Crystal record: LaCdGa2Al4 (P4/mmm)

LaCdGa2Al4 was derived from LaAuGa2Al4 (P4/mmm; itself a constructed crystal) by replacing Au by Cd.

Method
PBEsol: plane-wave DFT (VASP), gave the structure
HSE06: hybrid DFT (VASP), at the PBEsol geometry
MACE-MPA-0: machine-learned potential, relaxed for itself
HSE12s: hybrid DFT (VASP), at the PBEsol geometry

Computing times, on virtual CPUs of a shared Intel Xeon server
Method | k-points | One run
PBEsol (VASP) | 9×9×5 | 2.5 min on 1 CPU
TM (VASP) | 9×9×5 | 1.7 min on 6 CPUs
HSE06 (VASP) | 8×8×4 | 12 min on 16 CPUs
HSE12s (VASP) | 8×8×4 | 14 min on 16 CPUs
MACE-MPA-0 | n/a | under 1 s on 1 CPU
One run is the wall time to compute the 8-atom cell from scratch, at fixed geometry with those k-points, plus any analysis of its bands, orbitals and charges, which differs between methods. HSE06 (VASP) takes its exact exchange from every second k-point along each axis. HSE12s (VASP) takes its exact exchange from every second k-point along each axis.

HSE06 tends to make a metal's bands too wide and its moments too large, so a GGA is often nearer to measurement. HSE12s tends to make a metal's bands too wide and its moments too large, so a GGA is often nearer to measurement. HSE12s is a refit of the screened hybrid HSE06, with more exact exchange of half the range. The density of states is a broadened average over interpolated bands, and can be 20% or more from the value at the Fermi level itself.

Structure
The crystal is tetragonal (P4/mmm). Its primitive cell in extended XYZ format, in Å:
8
Lattice="4.5404 0 0 0 4.5404 0 0 0 7.8383" pbc="T T T"
Al 0 2.27 2.483
Al 0 2.27 5.355
Al 2.27 0 2.483
Al 2.27 0 5.355
Ga 2.27 2.27 1.211
Ga 2.27 2.27 6.628
La 0 0 0
Cd 0 0 3.919

Properties
Property | Method and value
Formation energy (eV/atom) | PBEsol gives −0.214, MACE-MPA-0 gives −0.224
Volume per atom (Å³) | PBEsol gives 20.20, MACE-MPA-0 gives 20.53
Bulk modulus (GPa) | PBEsol gives 72, MACE-MPA-0 gives 69
Density of states at E_F (states/eV per atom) | PBEsol gives 0.35, HSE06 gives 0.25, HSE12s gives 0.27
Shear modulus (GPa) | PBEsol gives 37, MACE-MPA-0 gives 23
Debye temperature from elasticity (K) | PBEsol gives 327, MACE-MPA-0 gives 262
Highest phonon at Γ (cm⁻¹) | PBEsol gives 300, MACE-MPA-0 gives 269

It has no band gap in PBEsol. It has none in HSE06 or HSE12s either.

Stability
At 0 K, PBEsol finds no imaginary vibration at the zone centre, though MACE-MPA-0 finds a vibration that is very soft or unstable.